Relaxed structures from a DFT study of interstitial Cu at the coherent twin boundary on (111) in BN (F-43m)

They can include metastable forms and reference structures, such as a clean host or a free molecule. Learned potentials proposed many of the starting structures, and made any amorphous part.

A guest at one site (B192CuN192, charge +1), relaxed in r2SCAN:
385
Lattice="7.6573 -4.4209 0 0 8.8419 0 0 0 33.382" pbc="T T T"
N 3.835 -2.206 1.525
N 6.387 -2.206 1.526
N 0.006 0.005 1.526
N 2.559 0.005 1.526
N 5.111 0.005 1.526
N 1.282 2.215 1.526
N 3.835 2.215 1.526
N 6.387 2.215 1.525
N 0.006 4.426 1.526
N 2.559 4.426 1.526
N 5.111 4.426 1.525
N 1.282 6.636 1.526
B 5.112 -2.942 2.039
B 1.283 -0.732 2.039
B 3.835 -0.732 2.039
B 6.388 -0.732 2.039
B 0.007 1.479 2.039
B 2.559 1.479 2.039
B 5.112 1.479 2.039
B 1.283 3.689 2.039
B 3.836 3.689 2.039
B 6.388 3.689 2.039
B 0.007 5.9 2.039
B 2.559 5.9 2.039
N 5.115 -2.941 3.604
N 1.285 -0.731 3.605
N 3.838 -0.731 3.605
N 6.39 -0.73 3.605
N 0.01 1.48 3.604
N 2.562 1.48 3.605
N 5.114 1.48 3.605
N 1.285 3.691 3.604
N 3.838 3.691 3.605
N 6.391 3.691 3.604
N 0.009 5.901 3.604
N 2.561 5.901 3.604
B 6.392 -3.677 4.115
B 2.562 -1.467 4.116
B 5.115 -1.467 4.116
B 1.286 0.743 4.116
B 3.838 0.743 4.117
B 6.39 0.744 4.116
B 0.01 2.954 4.116
B 2.562 2.954 4.116
B 5.115 2.954 4.116
B 1.285 5.165 4.115
B 3.839 5.165 4.115
B 0.01 7.375 4.116
N 6.396 -3.675 5.683
N 2.564 -1.466 5.685
N 5.117 -1.466 5.684
N 1.289 0.744 5.686
N 3.841 0.743 5.685
N 6.393 0.745 5.685
N 0.012 2.956 5.685
N 2.564 2.956 5.683
N 5.118 2.956 5.684
N 1.286 5.168 5.683
N 3.842 5.167 5.683
N 0.012 7.377 5.684
B 3.842 -2.202 6.194
B 6.394 -2.202 6.194
B 0.013 0.007 6.195
B 2.565 0.006 6.195
B 5.118 0.006 6.194
B 1.288 2.219 6.193
B 3.842 2.218 6.193
B 6.395 2.22 6.195
B 0.011 4.431 6.194
B 2.563 4.432 6.19
B 5.121 4.432 6.192
B 1.287 6.641 6.195
N 3.844 -2.199 7.766
N 6.396 -2.202 7.765
N 0.015 0.007 7.769
N 2.567 0.005 7.767
N 5.121 0.005 7.764
N 1.289 2.219 7.763
N 3.845 2.22 7.759
N 6.399 2.221 7.765
N 0.014 4.432 7.765
N 2.564 4.438 7.754
N 5.126 4.436 7.758
N 1.289 6.644 7.768
B 5.121 -2.934 8.281
B 1.29 -0.728 8.286
B 3.845 -0.73 8.281
B 6.4 -0.731 8.28
B 0.01 1.479 8.276
B 2.566 1.477 8.27
B 5.129 1.478 8.27
B 1.29 3.697 8.27
B 3.847 3.711 8.257
B 6.397 3.694 8.284
B 0.015 5.905 8.285
B 2.565 5.914 8.273
N 5.136 1.472 9.845
N 3.849 3.727 9.812
N 5.124 -2.931 9.874
N 1.292 -0.728 9.883
N 3.85 -0.733 9.877
N 6.406 -0.734 9.868
N 0.009 1.476 9.862
N 2.566 1.473 9.853
N 1.291 3.699 9.855
N 6.399 3.695 9.879
N 0.017 5.904 9.877
N 2.565 5.922 9.861
B 1.274 2.208 10.339
B 3.865 2.226 10.288
B 2.569 4.468 10.329
B 3.848 -2.204 10.397
B 6.4 -2.205 10.392
B 0.018 0.007 10.398
B 2.576 -0.004 10.386
B 5.134 -0.004 10.371
B 6.398 2.217 10.39
B 0.015 4.432 10.391
B 5.125 4.445 10.38
B 1.284 6.642 10.399
N 3.877 2.423 11.747
N 5.171 -0.046 11.942
N 1.278 2.232 11.912
N 2.545 4.5 11.939
N 6.413 -2.217 11.978
N 2.574 -0.059 11.983
N 0.025 0.009 11.986
N 6.388 2.218 11.971
N 0.014 4.428 11.975
N 5.139 4.463 11.97
N 1.271 6.63 11.983
N 3.845 6.621 11.986
B 2.542 3.07 12.081
B 5.134 3.008 12.441
B 6.405 -3.676 12.508
B 5.146 -1.535 12.514
B 1.289 0.736 12.507
B 6.407 0.741 12.507
B 0.007 2.964 12.501
B 1.262 5.175 12.508
B 3.849 5.163 12.51
B 2.543 7.318 12.52
B 0.006 7.372 12.511
B 3.927 0.357 12.558
Cu 3.196 1.88 13.285
N 5.123 -1.543 14.091
N 7.643 -1.479 14.083
N 4.015 0.51 14.079
N 1.234 0.743 14.123
N 6.419 0.723 14.078
N 5.078 2.924 14.073
N 7.649 2.944 14.082
N 3.814 5.137 14.091
N 6.369 5.135 14.084
N 1.262 5.167 14.087
N 2.54 7.341 14.093
N 2.453 3.02 14.396
B 7.604 -2.95 14.626
B 6.377 -0.761 14.615
B 5.159 1.408 14.619
B 6.369 3.668 14.612
B 0.003 5.895 14.614
B 2.536 5.876 14.623
B 5.103 5.857 14.621
B 1.264 8.087 14.631
B 3.835 -0.835 14.656
B 1.203 3.731 14.668
B 3.8 3.704 14.704
B 2.272 1.592 14.867
N 7.63 -2.952 16.19
N 3.813 -0.773 16.201
N 6.361 -0.747 16.181
N 5.091 1.453 16.176
N 7.639 1.47 16.181
N 1.219 3.701 16.237
N 3.833 3.687 16.234
N 6.366 3.672 16.177
N 2.535 5.878 16.186
N 5.092 5.876 16.187
N 1.261 8.091 16.185
N 2.525 1.444 16.275
B 6.355 -2.218 16.717
B 2.534 -0.039 16.742
B 5.087 -0.02 16.715
B 7.623 0.004 16.737
B 3.828 2.205 16.737
B 6.367 2.202 16.71
B 2.528 4.419 16.74
B 5.1 4.414 16.735
B 7.638 4.408 16.713
B 1.258 6.616 16.715
B 3.813 6.606 16.725
B 1.219 2.225 16.77
N 6.362 -2.217 18.271
N 2.535 -0.021 18.282
N 5.087 -0.011 18.268
N 7.628 -0.001 18.284
N 1.248 2.206 18.293
N 3.817 2.2 18.278
N 6.364 2.202 18.266
N 2.534 4.414 18.282
N 5.097 4.414 18.28
N 7.641 4.411 18.266
N 1.259 6.62 18.268
N 3.813 6.614 18.274
B 5.087 -1.484 18.799
B 7.63 -1.476 18.811
B 1.257 0.723 18.805
B 3.814 0.723 18.802
B 6.36 0.731 18.802
B 2.537 2.941 18.807
B 5.094 2.94 18.803
B 7.641 2.937 18.794
B 3.815 5.148 18.806
B 1.255 5.151 18.804
B 6.367 5.151 18.801
B 2.536 7.351 18.804
N 5.089 -1.481 20.349
N 7.642 2.939 20.347
N 7.639 -1.479 20.355
N 1.261 0.727 20.351
N 3.814 0.728 20.35
N 6.363 0.731 20.352
N 2.538 2.939 20.352
N 5.092 2.94 20.351
N 3.815 5.149 20.353
N 1.26 5.151 20.352
N 6.369 5.151 20.351
N 2.537 7.357 20.352
B 7.642 -2.954 20.878
B 3.814 -0.746 20.876
B 6.364 -0.742 20.878
B 2.539 1.465 20.876
B 5.09 1.467 20.877
B 7.642 1.467 20.875
B 1.261 3.678 20.877
B 3.816 3.677 20.877
B 6.368 3.677 20.875
B 2.538 5.886 20.878
B 5.092 5.887 20.876
B 1.262 8.096 20.875
N 7.646 -2.953 22.427
N 3.816 -0.743 22.426
N 6.368 -0.742 22.427
N 2.54 1.467 22.426
N 5.092 1.468 22.427
N 7.645 1.468 22.426
N 1.264 3.678 22.427
N 3.817 3.678 22.427
N 6.37 3.678 22.426
N 2.54 5.888 22.427
N 5.093 5.889 22.426
N 1.264 8.098 22.426
B 2.541 -0.006 22.949
B 7.645 -0.005 22.95
B 6.37 2.205 22.95
B 5.094 4.415 22.95
B 7.646 4.415 22.95
B 1.265 6.625 22.95
B 6.37 -2.216 22.95
B 5.093 -0.005 22.951
B 1.265 2.205 22.95
B 3.817 2.205 22.95
B 2.541 4.415 22.95
B 3.817 6.626 22.95
N 6.372 -2.215 24.502
N 2.543 -0.005 24.502
N 5.095 -0.004 24.502
N 7.648 -0.004 24.502
N 1.267 2.206 24.502
N 3.819 2.206 24.502
N 6.372 2.206 24.502
N 2.543 4.416 24.502
N 5.096 4.417 24.502
N 7.648 4.417 24.502
N 1.267 6.627 24.502
N 3.82 6.627 24.502
B 5.096 -1.477 25.029
B 7.649 -1.477 25.028
B 1.268 0.733 25.028
B 3.82 0.733 25.028
B 6.373 0.733 25.028
B 2.544 2.943 25.029
B 5.097 2.943 25.028
B 7.649 2.943 25.028
B 1.268 5.154 25.028
B 3.82 5.154 25.028
B 6.373 5.154 25.028
B 2.544 7.364 25.028
N 5.099 -1.476 26.595
N 7.651 -1.476 26.595
N 1.27 0.734 26.595
N 3.823 0.734 26.595
N 6.375 0.734 26.595
N 2.547 2.945 26.595
N 5.099 2.945 26.595
N 7.651 2.945 26.595
N 1.27 5.155 26.595
N 3.823 5.155 26.595
N 6.375 5.155 26.595
N 2.547 7.366 26.595
B 6.376 -2.212 27.118
B 2.547 -0.002 27.118
B 5.1 -0.002 27.118
B 7.652 -0.002 27.118
B 1.271 2.208 27.118
B 3.823 2.208 27.118
B 6.376 2.208 27.118
B 2.547 4.419 27.118
B 5.1 4.419 27.118
B 7.652 4.419 27.118
B 1.271 6.629 27.118
B 3.823 6.629 27.118
N 6.378 -2.211 28.674
N 2.55 -0.001 28.674
N 5.102 -0.001 28.674
N 7.654 -0.001 28.674
N 1.273 2.21 28.674
N 3.826 2.21 28.674
N 6.378 2.21 28.674
N 2.55 4.42 28.674
N 5.102 4.42 28.674
N 7.654 4.42 28.674
N 1.273 6.631 28.674
N 3.826 6.631 28.674
B 7.655 -2.948 29.193
B 3.826 -0.737 29.193
B 6.379 -0.737 29.193
B 2.55 1.473 29.193
B 5.103 1.473 29.193
B 7.655 1.473 29.193
B 1.274 3.684 29.193
B 3.827 3.684 29.193
B 6.379 3.684 29.193
B 2.55 5.894 29.193
B 5.103 5.894 29.193
B 1.274 8.105 29.193
N 5.105 -2.946 30.751
N 1.276 -0.736 30.751
N 3.829 -0.736 30.751
N 6.381 -0.736 30.751
N 0 1.475 30.751
N 2.553 1.475 30.751
N 5.105 1.475 30.751
N 1.276 3.685 30.751
N 3.829 3.685 30.751
N 6.381 3.685 30.751
N 0 5.896 30.751
N 2.553 5.896 30.751
B 6.382 -3.683 31.268
B 2.553 -1.472 31.268
B 5.106 -1.472 31.268
B 1.277 0.738 31.268
B 3.829 0.738 31.268
B 6.382 0.738 31.268
B 0.001 2.949 31.268
B 2.553 2.949 31.268
B 5.106 2.949 31.268
B 1.277 5.159 31.268
B 3.829 5.159 31.268
B 0.001 7.37 31.268
N 6.384 -3.681 32.829
N 2.556 -1.471 32.829
N 5.108 -1.471 32.829
N 1.279 0.74 32.829
N 3.832 0.74 32.829
N 6.384 0.74 32.829
N 0.003 2.95 32.829
N 2.556 2.95 32.829
N 5.108 2.95 32.829
N 1.279 5.161 32.829
N 3.832 5.161 32.829
N 0.003 7.371 32.829
B 3.833 -2.207 33.344
B 6.385 -2.207 33.344
B 0.004 0.003 33.344
B 2.556 0.003 33.344
B 5.109 0.003 33.344
B 1.28 2.214 33.344
B 3.832 2.214 33.344
B 6.385 2.214 33.344
B 0.004 4.424 33.344
B 2.556 4.424 33.344
B 5.109 4.424 33.344
B 1.28 6.635 33.344

A guest at one site (B192CuN192, charge +1), relaxed in r2SCAN:
385
Lattice="7.6573 -4.4209 0 0 8.8419 0 0 0 33.382" pbc="T T T"
N 3.829 -2.211 1.533
N 6.381 -2.212 1.533
N 0 0 1.534
N 2.552 0 1.534
N 5.103 0.001 1.528
N 1.275 2.209 1.534
N 3.827 2.211 1.533
N 6.382 2.211 1.528
N -0.001 4.419 1.528
N 2.552 4.421 1.533
N 5.104 4.42 1.533
N 1.277 6.632 1.533
B 1.277 -0.736 2.047
B 3.828 -0.737 2.043
B 6.378 -0.737 2.038
B 0 1.472 2.047
B 2.55 1.474 2.047
B 5.106 1.476 2.038
B 1.276 3.683 2.043
B 3.827 3.684 2.045
B 6.381 3.684 2.043
B 0.001 5.891 2.038
B 2.553 5.895 2.045
B 5.104 5.893 2.045
N 7.656 -2.949 3.625
N 1.277 -0.737 3.625
N 3.828 -0.736 3.616
N 6.374 -0.735 3.606
N 2.551 1.474 3.625
N 5.11 1.478 3.606
N 1.274 3.683 3.616
N 3.827 3.684 3.62
N 6.382 3.683 3.616
N 0.001 5.887 3.606
N 2.553 5.895 3.62
N 5.104 5.893 3.62
B 2.554 -1.474 4.131
B 5.1 -1.474 4.124
B 7.645 -1.468 4.117
B 1.276 0.736 4.143
B 3.84 0.744 4.117
B 6.381 0.736 4.117
B 2.551 2.949 4.131
B 5.107 2.95 4.124
B 1.277 5.154 4.124
B 3.828 5.157 4.132
B 6.38 5.155 4.131
B 0 7.354 4.117
N 2.559 -1.474 5.714
N 5.099 -1.474 5.703
N 7.629 -1.455 5.675
N 1.276 0.736 5.748
N 6.381 0.736 5.695
N 3.859 0.751 5.675
N 7.655 2.913 5.675
N 2.548 2.953 5.714
N 5.107 2.952 5.703
N 1.279 5.153 5.703
N 3.828 5.157 5.708
N 6.377 5.151 5.714
B 6.367 -2.206 6.203
B 2.624 0.007 6.205
B 5.121 0 6.212
B 7.648 0.013 6.212
B 3.839 2.219 6.203
B 6.373 2.196 6.212
B 1.233 2.268 6.205
B 2.557 4.425 6.226
B 5.098 4.423 6.226
B 7.628 4.355 6.205
B 1.278 6.617 6.203
B 3.83 6.625 6.226
N 2.836 0.026 7.739
N 1.11 2.443 7.739
N 7.538 4.161 7.739
N 6.304 -2.178 7.79
N 5.145 -0.003 7.803
N 7.639 0.036 7.803
N 6.358 2.176 7.803
N 3.895 2.26 7.79
N 2.567 4.435 7.808
N 5.084 4.426 7.808
N 1.286 6.548 7.79
N 3.833 6.61 7.808
Cu 1.276 0.736 8.206
B 3.901 -0.788 8.337
B 6.371 -0.689 8.331
B 7.62 1.441 8.331
B 5.151 1.457 8.331
B 6.301 3.646 8.337
B 3.831 3.709 8.339
B 1.283 3.772 8.337
B 2.572 5.879 8.339
B 5.081 5.884 8.339
B 7.532 -2.567 8.415
B 2.944 1.391 8.415
B 1.009 7.806 8.415
N 7.636 -2.88 9.93
N 3.839 -0.755 9.918
N 6.374 -0.725 9.92
N 2.621 1.457 9.93
N 5.118 1.473 9.92
N 7.65 1.461 9.92
N 1.285 3.702 9.918
N 3.829 3.686 9.921
N 6.36 3.683 9.918
N 2.554 5.893 9.921
N 5.102 5.894 9.921
N 1.227 8.053 9.93
B 6.351 -2.186 10.475
B 2.574 -0.032 10.45
B 5.107 0.003 10.455
B 7.653 0 10.455
B 1.292 2.245 10.45
B 3.865 2.223 10.475
B 6.382 2.206 10.455
B 2.558 4.426 10.454
B 5.097 4.423 10.454
B 7.619 4.417 10.45
B 1.269 6.593 10.475
B 3.83 6.623 10.454
N 7.649 -4.413 11.993
N 6.372 -2.203 12.013
N 2.549 -0.011 11.993
N 5.103 0.001 12.005
N 7.656 -0.002 12.005
N 1.287 2.213 11.993
N 3.839 2.213 12.013
N 6.383 2.21 12.005
N 2.554 4.421 12.007
N 5.103 4.422 12.007
N 1.273 6.62 12.013
N 3.827 6.629 12.007
B 6.374 -3.68 12.535
B 5.099 -1.471 12.54
B 7.656 -1.471 12.533
B 1.276 0.736 12.521
B 3.831 0.735 12.533
B 6.381 0.736 12.536
B 7.655 2.945 12.533
B 2.559 2.951 12.535
B 5.11 2.95 12.54
B 1.276 5.151 12.54
B 3.828 5.157 12.537
B 2.552 7.36 12.535
N 6.38 -3.683 14.083
N 5.102 -1.473 14.087
N 1.276 0.736 14.074
N 3.827 0.735 14.081
N 6.381 0.736 14.084
N 0.001 2.946 14.081
N 2.553 2.947 14.083
N 5.107 2.948 14.087
N 1.276 5.155 14.087
N 3.828 5.157 14.086
N -0.001 7.37 14.081
N 2.551 7.367 14.083
B 5.104 -2.947 14.614
B 1.276 -0.737 14.609
B 3.827 -0.737 14.613
B 6.381 -0.737 14.612
B 0 1.473 14.609
B 2.552 1.473 14.609
B 5.105 1.473 14.612
B 1.277 3.683 14.613
B 3.829 3.684 14.614
B 6.381 3.685 14.613
B -0.001 5.894 14.612
B 2.552 5.893 14.614
N 5.105 -2.948 16.163
N 1.276 -0.736 16.161
N 3.828 -0.737 16.163
N 6.381 -0.737 16.162
N 0 1.473 16.161
N 2.551 1.473 16.161
N 5.104 1.473 16.162
N 1.276 3.683 16.163
N 3.828 3.684 16.163
N 6.381 3.684 16.163
N -0.001 5.895 16.162
N 2.552 5.894 16.163
B 3.828 -2.211 16.69
B 6.381 -2.211 16.689
B 0 0 16.689
B 2.552 0 16.689
B 5.104 -0.001 16.689
B 1.276 2.21 16.689
B 3.828 2.21 16.689
B 6.381 2.21 16.689
B 0 4.421 16.689
B 2.552 4.42 16.69
B 5.105 4.421 16.69
B 1.276 6.632 16.689
N 3.828 -2.211 18.242
N 6.381 -2.211 18.242
N 0 0 18.242
N 2.552 0 18.242
N 5.104 -0.001 18.242
N 1.276 2.21 18.242
N 3.828 2.21 18.242
N 6.38 2.21 18.242
N 0 4.421 18.242
N 2.552 4.421 18.242
N 5.104 4.421 18.242
N 1.276 6.631 18.242
B 6.381 -3.685 18.767
B 2.552 -1.474 18.767
B 5.105 -1.474 18.767
B 1.276 0.736 18.767
B 3.828 0.736 18.767
B 6.381 0.736 18.767
B 0 2.947 18.767
B 2.552 2.947 18.767
B 5.104 2.947 18.767
B 1.276 5.158 18.767
B 3.828 5.157 18.767
B 0 7.368 18.767
N 6.381 -3.684 20.322
N 2.552 -1.474 20.322
N 5.105 -1.474 20.322
N 1.276 0.736 20.322
N 3.828 0.736 20.322
N 6.381 0.736 20.322
N 0 2.947 20.322
N 2.552 2.947 20.322
N 5.104 2.947 20.322
N 1.276 5.157 20.322
N 3.828 5.157 20.322
N 0 7.368 20.322
B 5.104 -2.948 20.845
B 1.276 -0.737 20.845
B 3.828 -0.737 20.845
B 6.381 -0.737 20.845
B 0 1.473 20.845
B 2.552 1.473 20.845
B 5.104 1.473 20.845
B 1.276 3.684 20.845
B 3.828 3.684 20.845
B 6.381 3.684 20.845
B 0 5.894 20.845
B 2.552 5.894 20.845
N 5.104 -2.948 22.402
N 1.276 -0.737 22.402
N 3.828 -0.737 22.402
N 6.381 -0.737 22.402
N 0 1.473 22.402
N 2.552 1.473 22.402
N 5.104 1.473 22.402
N 1.276 3.684 22.402
N 3.828 3.684 22.402
N 6.381 3.684 22.402
N 0 5.894 22.402
N 2.552 5.894 22.402
B 3.828 -2.211 22.924
B 6.381 -2.211 22.924
B 0 0 22.924
B 2.552 0 22.924
B 5.104 0 22.924
B 1.276 2.21 22.924
B 3.828 2.21 22.924
B 6.381 2.21 22.924
B 0 4.421 22.924
B 2.552 4.421 22.924
B 5.104 4.421 22.924
B 1.276 6.631 22.924
N 3.828 -2.211 24.482
N 6.381 -2.211 24.482
N 0 0 24.482
N 2.552 0 24.482
N 5.104 0 24.482
N 1.276 2.21 24.482
N 3.828 2.21 24.482
N 6.381 2.21 24.482
N 0 4.421 24.482
N 2.552 4.421 24.482
N 5.104 4.421 24.482
N 1.276 6.631 24.482
B 6.381 -3.685 25.007
B 2.552 -1.474 25.007
B 5.104 -1.474 25.007
B 1.276 0.736 25.007
B 3.828 0.736 25.007
B 6.381 0.736 25.007
B 0 2.947 25.007
B 2.552 2.947 25.007
B 5.104 2.947 25.007
B 1.276 5.157 25.007
B 3.828 5.157 25.007
B 0 7.368 25.007
N 6.381 -3.685 26.581
N 2.552 -1.474 26.581
N 5.104 -1.474 26.581
N 1.276 0.736 26.581
N 3.828 0.736 26.581
N 6.381 0.736 26.581
N 0 2.947 26.581
N 2.552 2.947 26.581
N 5.104 2.947 26.581
N 1.276 5.157 26.581
N 3.828 5.157 26.581
N 0 7.368 26.581
B 3.828 -2.211 27.102
B 6.381 -2.211 27.102
B 0 0 27.102
B 2.552 0 27.102
B 5.104 0 27.102
B 1.276 2.21 27.102
B 3.828 2.21 27.102
B 6.381 2.21 27.102
B 0 4.421 27.102
B 2.552 4.421 27.102
B 5.104 4.421 27.102
B 1.276 6.631 27.102
N 3.828 -2.211 28.664
N 6.381 -2.211 28.664
N 0 0 28.664
N 2.552 0 28.664
N 5.104 0 28.664
N 1.276 2.21 28.664
N 3.828 2.21 28.664
N 6.381 2.21 28.664
N 0 4.421 28.664
N 2.552 4.421 28.664
N 5.104 4.421 28.664
N 1.276 6.631 28.664
B 5.104 -2.948 29.181
B 1.276 -0.737 29.181
B 3.828 -0.737 29.181
B 6.381 -0.737 29.181
B 0 1.473 29.181
B 2.552 1.473 29.181
B 5.104 1.473 29.181
B 1.276 3.684 29.181
B 3.828 3.684 29.181
B 6.381 3.684 29.181
B 0 5.894 29.181
B 2.552 5.894 29.181
N 5.104 -2.948 30.747
N 1.276 -0.737 30.747
N 3.828 -0.737 30.747
N 6.381 -0.737 30.747
N 0 1.473 30.747
N 2.552 1.473 30.747
N 5.104 1.473 30.747
N 1.276 3.684 30.747
N 3.828 3.684 30.747
N 6.381 3.684 30.747
N 0 5.894 30.747
N 2.552 5.894 30.747
B 2.552 -1.474 31.262
B 5.105 -1.474 31.262
B 1.276 0.736 31.262
B 3.828 0.737 31.262
B 6.381 0.736 31.261
B 0 2.947 31.262
B 2.552 2.947 31.262
B 5.104 2.947 31.262
B 1.276 5.158 31.262
B 3.828 5.157 31.262
B 6.381 5.157 31.262
B 0 7.368 31.262
N 2.552 -1.474 32.831
N 5.105 -1.474 32.83
N 1.276 0.736 32.831
N 3.828 0.737 32.83
N 6.381 0.736 32.829
N 0 2.946 32.83
N 2.551 2.947 32.831
N 5.104 2.947 32.83
N 1.276 5.158 32.83
N 3.828 5.157 32.831
N 6.381 5.157 32.831
N 0 7.368 32.83
B 3.829 -2.211 33.344
B 6.381 -2.212 33.344
B 0 0 33.344
B 2.552 0 33.344
B 5.104 0 33.342
B 1.275 2.21 33.344
B 3.827 2.21 33.344
B 6.381 2.211 33.342
B 0 4.42 33.342
B 2.552 4.421 33.344
B 5.104 4.42 33.344
B 1.277 6.632 33.344
